Relaxed point defects in ZrMgN4Al2 (P-3m1)

Each is one defect in a periodic cell, named by the atoms that it adds and removes. Nearby atoms may have rearranged, and its site needn't be the most stable one. Unless it was free, the lattice is the bulk crystal's, which may come from another functional.

One N vacancy (Al24Mg12N47Zr12), relaxed in r2SCAN:
95
Lattice="0 0 10.3745 9.4636 5.4638 0 -9.4636 5.4638 0" pbc="T T T"
Zr -3.166 5.476 0.005
Zr 3.166 5.476 0.005
Zr -4.716 8.199 0.005
Zr -1.582 8.18 0.005
Zr 1.582 8.18 0.005
Zr 4.716 8.199 0.005
N -3.122 1.833 1.165
N 3.122 1.833 1.165
N -1.571 4.519 1.165
N 1.571 4.519 1.165
N -7.913 4.576 1.165
N -4.74 4.558 1.176
N 4.74 4.558 1.176
N 7.913 4.576 1.165
N -3.155 7.285 1.186
N 0 7.276 1.176
N 3.155 7.285 1.186
Al 0 1.821 2.763
Al -3.148 1.821 2.954
Al 3.148 1.821 2.954
Al -1.574 4.548 2.954
Al 1.574 4.548 2.954
Al -7.889 4.559 2.954
Al -4.731 4.553 2.963
Al 4.731 4.553 2.963
Al 7.889 4.559 2.954
Al -3.155 7.285 2.973
Al 0 7.286 2.963
Al 3.155 7.285 2.973
N -6.31 3.642 3.777
N -3.154 3.642 3.774
N 0 3.646 3.761
N 3.154 3.642 3.774
N 6.31 3.642 3.777
N -7.883 6.373 3.761
N -4.732 6.375 3.777
N -1.578 6.374 3.777
N 1.578 6.374 3.777
N 4.732 6.375 3.777
N 7.883 6.373 3.761
N 0 9.107 3.774
Mg 0 0.036 5.138
Mg -1.546 2.714 5.138
Mg 1.546 2.714 5.138
Mg -6.307 5.463 5.177
Mg -3.148 5.461 5.178
Mg 0 5.466 5.177
Mg 3.148 5.461 5.178
Mg 6.307 5.463 5.177
Mg -4.738 8.191 5.178
Mg -1.578 8.203 5.178
Mg 1.578 8.203 5.178
Mg 4.738 8.191 5.178
N 0 1.821 6.571
N -7.883 4.556 6.582
N -4.727 4.55 6.583
N -1.573 4.555 6.582
N 1.573 4.555 6.582
N 4.727 4.55 6.583
N 7.883 4.556 6.582
N -6.309 7.281 6.582
N -3.155 7.285 6.582
N 0 7.291 6.583
N 3.155 7.285 6.582
N 6.309 7.281 6.582
Al -1.576 0.911 7.393
Al 1.576 0.911 7.393
Al -6.306 3.641 7.402
Al -3.147 3.638 7.377
Al 0 3.641 7.393
Al 3.147 3.638 7.377
Al 6.306 3.641 7.402
Al -4.729 6.372 7.402
Al -1.577 6.378 7.402
Al 1.577 6.378 7.402
Al 4.729 6.372 7.402
Al 0 9.115 7.377
N -1.563 0.919 9.189
N 1.563 0.919 9.189
N -6.305 3.64 9.19
N -3.139 3.633 9.173
N 0 3.626 9.189
N 3.139 3.633 9.173
N 6.305 3.64 9.19
N -4.727 6.372 9.19
N -1.578 6.38 9.19
N 1.578 6.38 9.19
N 4.727 6.372 9.19
N 0 9.125 9.173
Zr -1.636 2.766 10.294
Zr 1.636 2.766 10.294
Zr 0 10.86 10.294
Zr -6.316 5.468 10.369
Zr 0 5.456 10.369
Zr 6.316 5.468 10.369
